Relaxed structures: amorphous SiO2/HfO2 with an oxide layer of 50% Sr and 50% Tb

Each slab has the added oxide between SiO2 below and HfO2 above. Learned potentials melted, quenched and relaxed it. DFT then relaxed only its middle, for up to 12 steps.

A slab (Hf24O106Si24Sr4Tb4), relaxed in r2SCAN:
162
Lattice="10.5 0 0 0 10.5 0 0 0 29" pbc="T T F"
O 3.003 5.303 5.101
O 2.218 7.992 5.135
O 0.328 6.162 5.334
O 0.389 10.054 5.371
Si 1.937 6.441 5.639
O 3.007 0.001 5.664
O 3.948 2.685 5.655
O 8.006 0.011 5.792
Si 4.059 4.326 5.947
O 5.602 4.932 5.881
O 9.13 8.247 5.86
Si 1.809 9.397 5.897
O 8.254 5.712 6.099
Si 9.542 6.713 6.212
Si 9.46 9.825 6.155
Si 3.913 1.186 6.374
O 5.473 0.71 6.53
Si 6.841 5.403 6.879
Si 6.946 0.243 7.036
O 2.064 6.485 7.264
O 3.537 4.511 7.428
O 1.465 8.93 7.46
O 9.767 10.467 7.645
O 6.519 6.773 7.702
O 10.076 6.903 7.739
O 3.166 1.264 7.819
O 7.048 4.171 7.934
O 6.835 9.361 7.906
O 7.665 1.368 7.987
Si 1.074 7.456 8.1
Si 3.497 2.953 8.362
Si 9.141 1.09 8.661
Si 6.793 7.977 8.761
O 10.055 2.446 8.897
O 5.001 2.855 8.947
Sr 10 4.626 9.238
Si 6.358 3.647 9.321
O 2.407 3.207 9.493
O 1.06 7.47 9.679
O 8.036 7.738 9.694
O 5.391 7.971 9.696
O 9.191 0.411 10.18
O 7.444 2.882 10.287
O 6.186 4.861 10.433
O 3.094 8.823 10.674
Si 4.383 7.82 10.917
Si 1.958 3.005 11.042
Si 1.589 8.371 10.953
O 0.822 1.876 11.126
O 3.653 6.341 11.1
O 8.823 5.019 11.216
Si 10.359 0.579 11.283
Si 7.456 4.203 11.347
O 0.626 9.61 11.252
O 1.549 4.576 11.371
Sr 9.011 7.376 11.821
O 3.114 2.521 12.035
Si 2.389 5.85 12.045
O 1.378 7.184 12.068
O 4.991 8.293 12.364
O 4.268 0.341 12.755
O 9.764 0.729 12.775
O 7.122 3.926 12.875
Si 3.225 1.458 13.293
O 2.847 5.507 13.517
Si 4.458 9.377 13.485
O 1.856 0.615 13.655
O 8.487 8.84 13.679
O 2.972 8.944 14.033
O 9.269 6.244 14.127
Si 10.036 1.433 14.252
Sr 5.163 4.464 14.26
O 0.236 2.876 14.375
Hf 7.56 10.34 14.436
Tb 8.725 4.15 14.478
O 5.66 9.759 14.513
O 8.436 1.687 14.583
O 3.643 2.364 14.552
O 0.648 8.417 14.807
Si 1.571 9.827 14.754
O 0.129 0.328 15.305
Tb 2.457 6.899 15.297
Hf 9.175 7.726 15.325
O 4.603 7.456 15.448
O 7.088 4.361 15.73
Tb 2.031 3.416 15.793
O 7.265 7.256 15.75
O 3.647 4.949 16.002
O 0.922 5.321 16.042
O 8.182 9.743 16.112
O 2.159 9.939 16.255
Si 5.869 7.717 16.36
O 5.952 9.017 17.36
Sr 4.037 0.13 17.55
O 1.893 1.852 17.455
O 9.393 6.778 17.488
Hf 0.602 0.224 17.583
O 9.506 4.081 17.605
O 2.449 6.926 17.644
O 6.204 1.248 17.705
O 9.31 1.365 17.697
Tb 7.485 5.105 17.694
O 5.693 6.633 17.655
Hf 3.99 5.401 17.889
Hf 7.771 0.004 18.02
Hf 0.488 5.372 18.005
O 2.371 4.264 18.184
O 9.684 9.383 18.213
O 5.311 4.016 18.286
O 1.766 9.665 18.78
Hf 9.338 2.72 19.244
Hf 5.977 2.446 19.292
Hf 9.186 7.803 19.291
Hf 5.829 7.925 19.325
Hf 2.094 2.623 19.357
O 7.6 3.7 19.388
Hf 2.492 7.997 19.356
O 4.219 9.042 19.431
O 7.5 9.068 19.449
O 0.47 3.932 19.636
O 0.553 1.325 19.709
O 4.002 1.712 19.653
O 7.576 6.552 19.699
O 0.555 6.812 19.662
O 7.69 1.213 19.808
O 4.101 6.463 19.767
O 2.329 2.473 21.437
O 5.826 2.474 21.433
O 9.327 2.475 21.434
O 2.329 7.721 21.42
O 5.833 7.724 21.419
O 9.336 7.721 21.418
O 2.333 5.191 21.62
O 5.831 5.195 21.612
O 9.331 5.194 21.618
O 2.331 10.446 21.624
O 5.829 10.448 21.628
O 9.332 10.448 21.622
Hf 0.581 1.062 21.916
Hf 4.08 1.063 21.92
Hf 7.581 1.063 21.917
Hf 0.582 6.309 21.9
Hf 4.081 6.31 21.899
Hf 7.581 6.312 21.898
Hf 2.331 3.726 23.018
Hf 5.83 3.73 23.013
Hf 9.329 3.728 23.016
Hf 2.33 8.97 23.008
Hf 5.831 8.972 23.009
Hf 9.333 8.97 23.006
O 0.576 2.428 23.39
O 4.082 2.431 23.394
O 7.578 2.433 23.389
O 0.581 4.871 23.434
O 4.082 4.876 23.434
O 7.578 4.877 23.432
O 0.581 7.673 23.376
O 4.084 7.678 23.371
O 7.583 7.679 23.371
O 0.581 10.115 23.438
O 4.077 10.119 23.443
O 7.584 10.119 23.438

A slab (Hf24O106Si24Sr4Tb4), relaxed in r2SCAN:
162
Lattice="10.5 0 0 0 10.5 0 0 0 29" pbc="T T F"
O 5.545 3.432 5.218
O 0.218 3.483 5.214
O 7.656 1.917 5.287
O 2.867 2.865 5.252
O 0.972 0.906 5.35
O 0.403 8.743 5.407
O 8.999 10.304 5.407
O 10.279 6.094 5.524
O 8.203 4.44 5.623
Si 1.363 2.436 5.741
Si 7.058 3.302 5.835
O 2.228 7.192 5.937
Si 0.024 10.211 5.928
Si 9.795 4.607 5.974
Si 4.264 2.882 6.098
Si 0.621 7.326 6.147
O 6.435 10.212 6.148
Si 7.805 0.562 6.152
O 4.045 9.175 6.397
O 4.459 1.349 6.627
Si 3.308 7.849 6.946
Si 5.028 10.358 6.93
O 4.31 6.599 7.236
O 1.403 2.57 7.362
O 6.815 3.069 7.406
O 4.238 3.925 7.355
O 10.083 4.404 7.586
O 0.079 10.281 7.566
O 8.265 0.832 7.697
O 0.199 7.421 7.732
O 2.075 5.135 7.767
Si 3.682 5.298 7.989
Si 1.043 3.939 8.162
O 2.537 8.238 8.334
O 5.268 10.115 8.509
Si 9.358 0.05 8.618
Si 6.62 3.055 8.979
Si 1.04 7.951 9.015
O 8.093 9.435 9.158
O 5.334 2.176 9.447
O 6.644 4.614 9.427
O 4.133 5.658 9.527
Si 6.456 9.392 9.457
O 1.111 3.769 9.728
O 5.86 7.88 9.679
O 9.906 0.924 9.858
O 7.806 2.455 9.931
O 0.831 9.238 9.888
O 0.657 6.744 10.095
O 8.519 6.166 10.432
Si 4.879 6.8 10.459
Si 5.197 1.192 10.764
Si 7.25 5.258 10.771
O 6.162 10.314 10.784
O 3.708 0.904 11.179
Si 9.96 6.44 11.151
Si 1.058 3.96 11.326
Si 10.241 1.136 11.439
O 3.782 7.457 11.421
Si 7.613 2.478 11.546
O 5.984 6.021 11.455
Tb 2.475 9.484 11.482
O 0.486 2.535 11.797
O 10.46 5.049 11.802
O 6.092 2.001 11.913
O 7.639 4.095 11.914
O 8.717 1.431 12.116
O 2.425 4.269 12.085
O 0.67 0.103 12.171
O 9.599 7.434 12.388
O 1.542 8.018 12.735
Tb 2.726 6.188 13.114
Sr 2.452 1.736 13.355
Si 0.188 7.812 13.586
Sr 7.278 10.493 13.646
O 3.363 9.899 13.654
Tb 6.518 4.496 14.142
O 7.077 2.42 14.296
O 4.404 5.666 14.441
O 0.734 6.522 14.445
O 10.055 8.958 14.521
O 0.702 1.293 15.018
O 2.938 3.228 15.207
O 5.599 0.265 15.339
O 8.142 5.111 15.294
Hf 3.864 9.731 15.524
O 8.228 0.428 15.894
O 10.458 3.878 15.918
O 5.663 3.77 16.029
Hf 10.111 10.457 15.987
Hf 3.935 4.736 16.127
Hf 6.672 1.866 16.154
O 2.865 7.955 16.247
O 2.815 0.619 16.381
Hf 1.438 2.621 16.426
Si 9.005 4.338 16.405
Tb 0.805 6.688 16.656
O 2.1 4.913 17.057
O 8.261 3.073 17.16
O 10.458 8.952 17.402
O 10.466 1.387 17.493
O 9.416 5.543 17.534
O 4.651 9.456 17.644
O 5.219 1.879 17.726
O 4.51 6.034 17.726
Hf 3.469 7.905 18.219
Hf 3.487 0.767 18.324
O 2.33 2.404 18.311
O 1.652 7.178 18.758
Hf 9.378 1.975 18.995
O 7.184 6.861 19.036
O 2.38 9.664 18.989
O 7.548 1.244 19.06
Hf 0.517 8.96 19.327
Sr 6.636 9.326 19.267
O 7.113 4.24 19.433
Hf 5.6 5.703 19.393
Hf 8.726 5.665 19.398
Hf 5.974 2.41 19.499
Sr 1.995 4.579 19.528
O 9.835 3.854 19.828
O 9.956 0.238 19.889
O 4.768 0.692 19.947
O 4.54 3.949 19.918
O 4.575 7.404 19.931
O 9.741 7.377 19.942
O 0.694 2.162 21.582
O 5.943 2.161 21.58
O 0.695 5.662 21.583
O 5.945 5.663 21.582
O 0.695 9.161 21.582
O 5.945 9.161 21.583
O 3.416 2.16 21.777
O 8.666 2.159 21.776
O 3.416 5.658 21.777
O 8.667 5.658 21.778
O 3.417 9.157 21.778
O 8.666 9.158 21.778
Hf 4.529 0.409 22.065
Hf 9.78 0.409 22.064
Hf 4.53 3.908 22.065
Hf 9.782 3.908 22.066
Hf 4.531 7.408 22.067
Hf 9.781 7.409 22.066
Hf 1.944 2.157 23.166
Hf 7.194 2.157 23.166
Hf 1.944 5.657 23.168
Hf 7.195 5.657 23.167
Hf 1.945 9.155 23.167
Hf 7.194 9.156 23.166
O 0.649 0.411 23.539
O 5.898 0.412 23.538
O 0.648 3.911 23.54
O 5.899 3.911 23.538
O 0.648 7.412 23.542
O 5.898 7.411 23.541
O 3.09 0.407 23.588
O 8.34 0.407 23.588
O 3.09 3.907 23.591
O 8.34 3.907 23.59
O 3.089 7.405 23.59
O 8.339 7.406 23.59

A slab (Hf24O106Si24Sr4Tb4), relaxed in r2SCAN:
162
Lattice="10.5 0 0 0 10.5 0 0 0 29" pbc="T T F"
O 1.528 5.65 5.146
O 10.086 7.745 5.245
O 2.357 2.89 5.347
O 7.409 8.107 5.333
O 4.692 8.739 5.286
O 2.846 0.21 5.394
O 0.362 1.265 5.421
O 3.949 4.829 5.77
Si 0.961 7.053 5.827
O 2.122 8.178 5.765
O 8.904 10.155 5.814
Si 1.901 1.433 5.909
Si 2.369 4.428 5.9
O 8.444 2.309 6.046
Si 8.849 8.543 5.966
Si 3.306 9.261 5.993
O 6.804 4.389 6.059
Si 5.981 8.136 6.097
Si 9.491 1.085 6.266
Si 5.364 5.053 6.54
O 5.612 6.641 6.58
Si 8.04 3.655 6.87
O 9.398 4.539 7.121
O 0.579 6.617 7.344
O 1.598 4.3 7.356
O 6.166 9.104 7.404
O 1.927 1.31 7.542
O 8.875 8.168 7.54
O 3.611 9.394 7.592
O 9.86 1.13 7.853
Si 0.256 5.11 7.859
O 5.057 4.369 7.971
O 7.438 3.297 8.347
Si 4.966 9.235 8.483
Si 0.757 1.27 8.658
Si 6.116 4.105 9.191
O 4.64 7.804 9.237
Si 8.979 8.451 9.219
O 1.561 0.057 9.39
O 10.498 4.832 9.399
O 5.4 10.289 9.65
O 0.203 2.239 9.828
O 6.024 5.66 9.791
O 7.551 8.97 9.784
O 9.403 7.062 9.92
O 9.961 9.521 9.972
O 3.275 5.54 10.138
Si 4.649 6.477 10.144
O 6.17 3.21 10.48
Si 9.935 5.729 10.648
Si 0.941 9.813 10.676
Si 6.601 9.901 10.715
Tb 8.38 2.86 10.858
O 2.122 3.284 11.099
Si 0.886 2.251 11.345
Si 2.315 4.887 11.311
O 1.626 8.555 11.31
O 7.313 0.691 11.445
O 8.718 4.999 11.386
O 0.881 5.793 11.476
O 1.06 0.639 11.725
O 4.68 6.898 11.704
O 6.074 9.066 11.974
O 10.24 2.757 12.295
O 2.907 5.139 12.774
Si 5.229 7.974 12.8
O 7.472 2.784 12.866
Si 7.359 1.184 13.126
Tb 2.12 7.431 13.098
Tb 6.762 4.847 13.394
O 3.945 8.591 13.537
O 8.712 0.593 13.745
O 6.12 7.082 13.792
O 0.912 8.918 14.148
O 6.22 0.728 14.152
Sr 0.457 1.032 14.162
O 2.599 2.137 14.17
O 5.08 4.018 14.423
Hf 3.153 3.942 14.541
Sr 4.132 0.061 15.085
O 2.162 5.864 15.128
O 8.396 8.386 15.107
O 7.449 5.34 15.321
Hf 7.024 7.318 15.706
Si 0.751 8.8 15.737
Tb 7.885 10.425 15.744
O 10.472 4.608 15.825
Si 0.95 5.837 16.187
O 0.293 7.317 16.253
O 6.023 9.146 16.283
O 2.246 9.188 16.328
O 10.167 9.851 16.361
O 3.17 3.598 16.538
O 8.247 2.219 16.634
Sr 6.012 3.894 16.802
Hf 9.357 3.682 17.211
O 7.105 7.245 17.738
O 1.298 5.56 17.818
O 4.392 0.238 17.904
O 1.102 0.37 18.138
O 4.519 5.396 18.118
O 7.998 10.067 18.071
O 8.062 4.712 18.182
Hf 2.918 4.331 18.309
Hf 2.739 9.561 18.272
Hf 6.133 9.147 18.414
Hf 9.922 9.525 18.486
O 4.194 8.197 18.618
O 10.341 2.832 18.723
O 5.642 2.692 18.861
O 1.282 8.363 18.982
O 9.452 7.716 19.246
Sr 7.857 1.856 19.434
O 2.761 2.689 19.456
Hf 7.879 6.347 19.476
Hf 4.512 1.382 19.618
Hf 1.041 1.556 19.687
Hf 0.746 6.58 19.679
Hf 4.726 6.59 19.723
O 6.06 0.097 20.04
O 6.359 7.84 19.957
O 2.725 0.13 20.126
O 9.874 0.233 20.085
O 2.677 5.654 20.065
O 6.237 5.308 20.196
O 9.723 5.39 20.167
O 0.963 1.342 21.782
O 4.464 1.341 21.785
O 7.966 1.343 21.784
O 0.966 6.59 21.782
O 4.465 6.591 21.779
O 7.964 6.593 21.782
O 0.969 4.065 21.978
O 4.467 4.064 21.979
O 7.966 4.066 21.977
O 0.971 9.316 21.98
O 4.467 9.314 21.98
O 7.967 9.316 21.979
Hf 2.717 5.179 22.266
Hf 6.217 5.18 22.265
Hf 9.717 5.179 22.264
Hf 2.719 10.429 22.27
Hf 6.217 10.43 22.269
Hf 9.719 10.429 22.267
Hf 0.967 2.593 23.367
Hf 4.467 2.594 23.369
Hf 7.967 2.594 23.367
Hf 0.968 7.843 23.366
Hf 4.467 7.842 23.366
Hf 7.966 7.843 23.366
O 2.715 1.301 23.739
O 6.217 1.301 23.739
O 9.717 1.297 23.739
O 6.215 6.55 23.736
O 9.716 6.547 23.736
O 2.719 6.551 23.736
O 2.717 3.742 23.796
O 6.218 3.741 23.793
O 9.717 3.739 23.79
O 2.718 8.991 23.798
O 6.217 8.991 23.794
O 9.718 8.988 23.79

A slab (Hf24O106Si24Sr4Tb4), relaxed in r2SCAN:
162
Lattice="10.5 0 0 0 10.5 0 0 0 29" pbc="T T F"
O 2.196 9.582 5.168
O 3.457 1.497 5.307
O 4.907 9.695 5.326
O 2.229 6.995 5.453
O 3.56 4.339 5.55
O 10.252 8.343 5.683
Si 3.481 10.419 5.738
Si 1.383 8.343 5.887
O 7.583 8.795 5.938
Si 3.714 2.834 6.237
Si 2.72 5.62 6.217
O 10.402 2.577 6.448
Si 6.082 9.27 6.403
O 9.355 0.16 6.523
O 1.267 4.969 6.537
Si 9.071 9.065 6.594
O 5.261 2.635 6.757
O 6.335 0.138 7.218
Si 0.986 3.529 7.211
Si 9.438 1.567 7.304
O 2.467 2.821 7.334
O 5.471 8.047 7.267
O 3.37 10.364 7.378
O 7.912 2.169 7.457
O 3.667 6.087 7.463
O 1.453 8.596 7.493
Si 6.341 1.71 7.573
O 9.073 8.654 8.182
Si 4.519 7.212 8.275
Si 2.511 9.425 8.396
O 0.241 3.894 8.585
O 10.253 1.353 8.698
O 9.43 6.233 8.923
O 3.45 8.221 8.986
O 5.881 1.635 9.137
O 5.522 6.872 9.497
Si 9.166 7.774 9.478
O 1.697 10.291 9.473
Si 10.246 4.983 9.654
Si 0.132 0.07 9.803
O 7.825 7.755 10.349
O 10.168 8.889 10.266
O 6.016 9.611 10.254
Si 5.804 0.761 10.52
Si 6.235 8.004 10.487
O 1.027 5.38 10.612
O 9.142 4.392 10.664
O 10.246 0.73 11.207
O 4.353 0.971 11.193
O 1.258 2.858 11.442
O 7.002 1.361 11.457
Si 1.378 4.413 11.941
O 5.724 7.455 11.939
Si 0.75 1.533 12.218
Si 9.037 4.837 12.242
O 3.771 9.215 12.208
O 1.974 0.528 12.384
Si 3.587 0.318 12.507
O 8.746 6.362 12.584
Si 6.99 2.413 12.728
O 7.848 3.852 12.715
O 2.753 4.652 12.678
Tb 10.181 8.049 12.824
O 5.516 2.958 12.914
O 0.034 4.552 12.899
Tb 4.892 5.124 12.863
Si 4.872 8.377 13.048
O 10.491 1.816 13.606
O 1.345 7.041 13.629
O 3.995 7.19 13.777
O 4.046 0.767 13.942
O 7.846 1.635 13.898
O 5.819 9.263 13.918
O 9.885 9.346 14.344
Si 2.561 7.459 14.608
Si 9.247 2.029 14.668
O 5.309 4.888 14.792
O 2.531 9.021 15.016
Sr 4.337 2.73 15.251
O 9.282 3.462 15.365
Sr 0.621 5.065 15.489
Sr 7.678 9.635 15.46
Sr 7.493 5.057 15.618
O 9.421 1.027 15.936
O 2.484 6.572 15.939
Tb 4.449 9.931 15.897
O 9.352 6.618 15.962
Tb 0.762 10.102 15.956
O 2.261 1.205 16.22
O 6.034 1.075 16.251
O 5.837 8.182 16.283
O 0.727 8.514 17.636
O 0.728 3.25 17.709
O 7.574 3.296 17.709
Hf 9.392 2.188 17.813
O 4.163 3.1 17.809
O 0.684 5.926 17.838
O 4.23 5.931 17.834
O 7.472 6.02 17.804
Hf 9.365 7.044 17.849
O 3.859 8.541 17.81
O 7.959 8.597 17.754
O 4.159 0.629 17.918
Hf 2.454 6.98 18.022
Hf 5.793 7.2 17.954
Hf 2.392 1.796 18.149
O 0.319 0.671 18.196
Hf 5.989 1.739 18.16
O 8.024 0.835 18.454
Hf 0.665 4.508 19.362
Hf 4.199 4.478 19.355
Hf 7.559 4.565 19.376
Hf 0.761 9.577 19.388
Hf 7.602 9.63 19.396
Hf 4.109 9.744 19.4
O 9.349 5.625 19.462
O 2.385 0.334 19.616
O 5.89 0.293 19.598
O 2.443 5.588 19.559
O 9.45 3.038 19.726
O 5.875 5.6 19.695
O 5.911 8.327 19.694
O 2.367 3.087 19.828
O 5.932 3.069 19.827
O 2.335 8.267 19.811
O 9.457 8.601 19.823
O 0.656 4.228 21.497
O 4.155 4.226 21.499
O 7.658 4.228 21.498
O 0.656 9.476 21.48
O 4.153 9.475 21.479
O 7.655 9.475 21.481
O 0.658 1.705 21.689
O 4.16 1.702 21.688
O 7.659 1.704 21.69
O 0.656 6.949 21.68
O 4.158 6.95 21.682
O 7.657 6.949 21.681
Hf 2.409 2.818 21.984
Hf 5.909 2.818 21.985
Hf 9.408 2.82 21.984
Hf 2.407 8.067 21.964
Hf 5.908 8.066 21.964
Hf 9.408 8.065 21.964
Hf 0.658 0.23 23.067
Hf 4.158 0.228 23.067
Hf 7.659 0.23 23.069
Hf 0.657 5.486 23.077
Hf 4.157 5.487 23.078
Hf 7.657 5.486 23.078
O 2.409 9.441 23.432
O 5.906 9.441 23.431
O 9.41 9.439 23.432
O 2.409 1.38 23.504
O 5.91 1.379 23.506
O 9.408 1.378 23.506
O 2.405 4.194 23.453
O 5.907 4.194 23.453
O 9.406 4.194 23.453
O 2.406 6.636 23.497
O 5.907 6.636 23.499
O 9.407 6.635 23.499

A slab (Hf24O106Si24Sr4Tb4), relaxed in r2SCAN:
162
Lattice="10.5 0 0 0 10.5 0 0 0 29" pbc="T T F"
O 2.8 1.732 5.23
O 3.78 4.45 5.323
O 2.109 9.531 5.463
O 5.702 6.305 5.578
O 2.849 6.98 5.655
Si 3.501 2.99 6.013
Si 4.111 5.93 5.974
O 8.087 7.658 6.049
Si 2.239 0.499 6.161
Si 1.842 8.138 6.304
O 0.204 7.961 6.361
O 4.866 2.257 6.503
O 8.111 5.045 6.451
Si 7.133 6.383 6.451
O 0.777 1.049 6.588
O 9.102 10.183 6.566
Si 9.228 8.556 6.818
O 8.94 2.442 6.876
Si 9.775 1.052 7.175
O 2.535 3.349 7.277
O 3.264 0.193 7.442
Si 8.142 3.76 7.476
O 4.159 5.885 7.598
O 6.579 3.515 7.754
O 2.259 8.384 7.873
Si 5.511 2.351 7.977
O 6.653 6.576 7.993
O 4.837 8.443 8.007
Si 3.508 9.333 8.336
Si 5.133 6.892 8.441
O 8.918 8.432 8.409
O 6.283 1.079 8.623
O 9.939 0.973 8.795
Si 2.794 3.078 8.846
O 4.367 2.756 9.046
O 8.663 4.085 8.987
O 1.841 1.93 9.409
O 2.558 4.535 9.598
O 4.716 6.433 9.931
O 3.482 9.877 9.857
Si 0.418 1.47 10.011
Si 8.573 8.487 10.002
Si 6.834 0.733 10.108
O 7.682 9.868 10.155
Si 8.701 3.355 10.436
O 7.689 2.053 10.628
O 10.207 2.783 10.633
Si 3.49 5.499 10.588
O 8.015 7.156 10.671
O 10.065 8.602 10.74
O 5.537 0.605 11.059
Sr 0.113 6.089 11.067
O 0.631 0.377 11.153
Si 4.04 10.494 11.263
O 2.531 6.494 11.371
O 4.277 4.407 11.491
O 8.545 4.477 11.534
O 3.152 1.109 12.02
Si 0.01 9.603 11.98
O 4.124 9.229 12.255
Tb 7.259 5.978 12.548
O 9.121 10.122 12.672
O 1.683 3.139 12.805
O 6.337 7.985 12.915
O 1.007 8.893 13.022
O 6.271 3.96 13.098
Si 4.69 4.223 13.052
Si 2.742 2.011 13.322
O 0.861 5.623 13.305
Sr 7.963 2.112 13.396
Si 5.203 9.003 13.453
Tb 2.575 7.052 13.653
O 4.072 2.87 13.764
Si 0.805 4.1 13.808
O 8.792 7.345 13.83
O 9.799 3.547 13.937
O 4.253 5.541 13.872
O 6.149 10.283 13.878
Hf 7.889 9.235 14.042
O 2.159 1.31 14.645
O 4.274 8.42 14.629
O 7.588 5.313 14.871
Si 8.168 6.758 15.245
O 1.383 4.07 15.353
Sr 0.813 9.909 15.413
O 8.822 10.314 15.359
O 7.06 7.912 15.574
O 7.915 2.337 15.837
Sr 5.743 3.562 16.003
O 2.358 6.984 15.961
Tb 9.371 3.945 16.066
O 9.254 6.584 16.423
O 0.087 1.937 16.468
Hf 2.071 2.549 16.53
Tb 4.957 7.714 16.639
O 3.935 1.706 16.681
Hf 8.751 0.942 17.123
O 3.207 4.298 17.401
O 7.427 4.685 17.628
Hf 2.047 6.062 17.634
O 3.985 9.422 17.603
O 10.209 10.012 17.596
O 7.027 10.294 17.766
O 0.101 4.988 17.872
Hf 5.025 0.736 18.063
O 6.33 2.281 18.056
Hf 8.545 6.252 18.297
O 6.8 7.367 18.253
O 3.811 6.871 18.411
O 1.659 2.538 18.575
O 9.021 2.495 18.666
O 1.436 7.708 18.737
Hf 7.163 3.542 19.265
Hf 0.148 3.587 19.336
Hf 3.333 8.627 19.345
Hf 7.244 9.02 19.328
Hf 0.074 9.158 19.312
O 4.14 1.735 19.443
Hf 3.551 3.575 19.356
O 9.053 7.777 19.415
O 5.362 4.463 19.777
O 5.298 9.723 19.79
O 1.885 4.789 19.859
O 8.814 4.858 19.857
O 1.884 9.984 19.858
O 8.823 10.225 19.896
O 0.086 3.562 21.493
O 3.587 3.561 21.49
O 7.087 3.56 21.492
O 0.085 8.812 21.49
O 3.587 8.81 21.49
O 7.086 8.811 21.491
O 0.086 0.838 21.687
O 3.587 0.837 21.686
O 7.087 0.838 21.688
O 0.088 6.09 21.684
O 3.587 6.088 21.688
O 7.088 6.087 21.687
Hf 1.836 4.976 21.975
Hf 5.337 4.975 21.975
Hf 8.837 4.975 21.975
Hf 1.836 10.225 21.972
Hf 5.337 10.225 21.975
Hf 8.835 10.226 21.975
Hf 0.087 2.311 23.076
Hf 3.587 2.311 23.073
Hf 7.087 2.312 23.076
Hf 0.087 7.56 23.073
Hf 3.587 7.561 23.075
Hf 7.088 7.56 23.075
O 1.84 3.606 23.447
O 5.333 3.606 23.448
O 8.834 3.607 23.45
O 1.835 8.856 23.446
O 5.336 8.855 23.448
O 8.835 8.855 23.448
O 1.836 1.165 23.498
O 5.337 1.165 23.499
O 8.837 1.167 23.5
O 1.836 6.415 23.5
O 5.338 6.415 23.5
O 8.839 6.415 23.5

A slab (Hf24O106Si24Sr4Tb4), relaxed in r2SCAN:
162
Lattice="10.5 0 0 0 10.5 0 0 0 30" pbc="T T F"
O 2.996 5.014 5.421
O 5.366 3.873 5.822
O 5.246 6.572 5.762
Si 4.455 5.193 6.124
O 0.257 4.085 6.386
O 7.318 8.254 6.356
Si 1.819 4.564 6.489
O 7.016 1.911 6.561
O 10.146 8.079 6.71
Si 5.887 7.631 6.847
O 3.101 0.407 6.942
O 2.465 3.141 7.01
Si 5.922 2.995 7.082
O 4.772 8.794 7.099
O 1.563 6.036 7.152
Si 8.675 8.676 7.194
O 8.685 10.321 7.243
O 2.119 8.527 7.528
Si 8.118 1.306 7.595
Si 0.922 7.451 7.591
Si 3.167 1.871 7.69
O 9.255 2.443 7.706
Si 3.418 9.474 7.675
O 4.739 2.2 7.838
Si 10.026 3.853 7.839
O 4.248 5.209 7.782
O 6.521 4.073 8.173
O 9.201 5.213 8.239
O 6.17 6.789 8.22
O 8.483 7.932 8.62
Si 5.619 5.339 8.692
O 7.323 1.287 9.009
O 0.644 3.569 8.993
O 2.486 1.594 9.146
Si 9.276 6.598 9.138
O 0.328 7.123 9.085
O 3.622 9.763 9.278
Si 1.047 2.206 9.807
O 10.051 1.471 9.989
O 5.37 5.432 10.243
Si 8.428 1.234 10.377
O 8.932 6.372 10.717
Si 3.688 9.275 10.794
O 3.376 7.665 11.063
O 1.494 2.602 11.317
O 8.557 10.42 11.318
O 7.77 2.382 11.362
O 5.114 9.74 11.389
O 3.11 4.757 11.496
O 0.439 4.911 11.486
O 5.217 3.25 11.607
Si 4.737 4.81 11.598
O 0.651 7.534 11.618
O 2.356 9.685 11.698
Si 10.155 6.295 11.846
Si 1.747 4.071 11.946
Si 2.104 8.075 12.069
Si 6.452 2.552 12.387
O 5.306 5.622 12.83
Si 5.619 10.078 12.912
O 5.837 1.178 12.972
Si 8.643 10.139 12.98
Sr 7.22 7.039 13.113
O 7.121 9.456 13.137
O 9.496 6.142 13.293
Sr 9.395 3.329 13.398
O 9.589 8.96 13.507
O 6.961 3.497 13.575
O 1.549 3.893 13.552
O 2.247 7.637 13.593
O 8.822 0.978 13.839
O 4.704 9.337 13.963
O 3.428 5.329 14.698
Si 2.022 4.644 14.947
Tb 5.51 4.554 14.948
Tb 0.337 7.793 14.947
Tb 3.997 7.673 15.094
O 6.12 6.582 15.354
O 0.826 5.589 15.533
O 9.13 3.54 15.686
O 2.145 8.661 15.997
O 1.947 3.422 16.063
Sr 8.539 0.974 16.331
O 4.923 2.953 16.359
O 9.797 8.23 16.843
Hf 10.47 4.073 16.926
O 4.495 8.98 17.119
Sr 7.792 6.814 17.189
O 7.192 9.447 17.193
O 3.608 5.358 17.287
Hf 3.459 3.28 17.498
Hf 2.57 9.484 17.685
O 10.062 2.31 17.798
O 0.838 10.415 17.882
Si 5.842 9.287 18.002
O 3.061 1.194 18.279
O 9.463 5.106 18.259
O 6.24 5.019 18.437
O 1.499 3.631 18.745
O 1.579 7.975 18.664
Hf 10.098 8.894 18.735
Hf 4.531 6.01 18.829
O 5.833 7.759 18.828
O 5.64 0.109 18.964
Hf 0.713 1.543 19.138
O 9.373 0.22 19.339
O 4.135 3.906 19.441
O 8.554 7.827 19.387
O 7.851 2.848 19.842
O 3.28 9.422 20.002
Hf 3.973 0.837 20.127
Hf 9.384 4.266 20.086
Hf 6.268 3.999 20.159
O 2.909 6.066 20.154
Tb 7.538 0.616 20.438
Hf 7.073 7.368 20.541
O 2.46 2.046 20.633
Hf 2.212 4.106 20.555
Hf 2.131 7.888 20.596
O 7.86 5.383 20.668
O 5.506 2.072 20.828
O 10.466 2.552 20.759
O 0.459 5.41 20.831
O 5.465 5.884 20.825
O 0.449 8.962 20.78
O 6.448 9.207 21.008
O 3.931 0.48 22.442
O 9.182 0.48 22.431
O 3.932 3.958 22.441
O 9.183 3.957 22.433
O 3.944 7.468 22.437
O 9.195 7.468 22.428
O 1.212 0.471 22.638
O 6.46 0.47 22.637
O 1.212 3.964 22.639
O 6.461 3.964 22.637
O 1.223 7.467 22.628
O 6.471 7.468 22.625
Hf 0.095 2.216 22.921
Hf 5.344 2.218 22.928
Hf 0.108 5.715 22.915
Hf 5.356 5.716 22.919
Hf 0.108 9.217 22.913
Hf 5.355 9.218 22.921
Hf 2.686 0.468 24.029
Hf 7.939 0.469 24.02
Hf 2.687 3.963 24.028
Hf 7.939 3.963 24.021
Hf 2.693 7.466 24.022
Hf 7.945 7.467 24.013
O 3.982 2.219 24.41
O 6.79 2.218 24.45
O 9.232 2.218 24.401
O 1.549 5.72 24.446
O 3.99 5.716 24.392
O 6.8 5.721 24.441
O 9.24 5.716 24.383
O 1.548 9.214 24.444
O 3.989 9.219 24.393
O 6.801 9.215 24.443
O 9.241 9.22 24.382
O 1.538 2.216 24.451
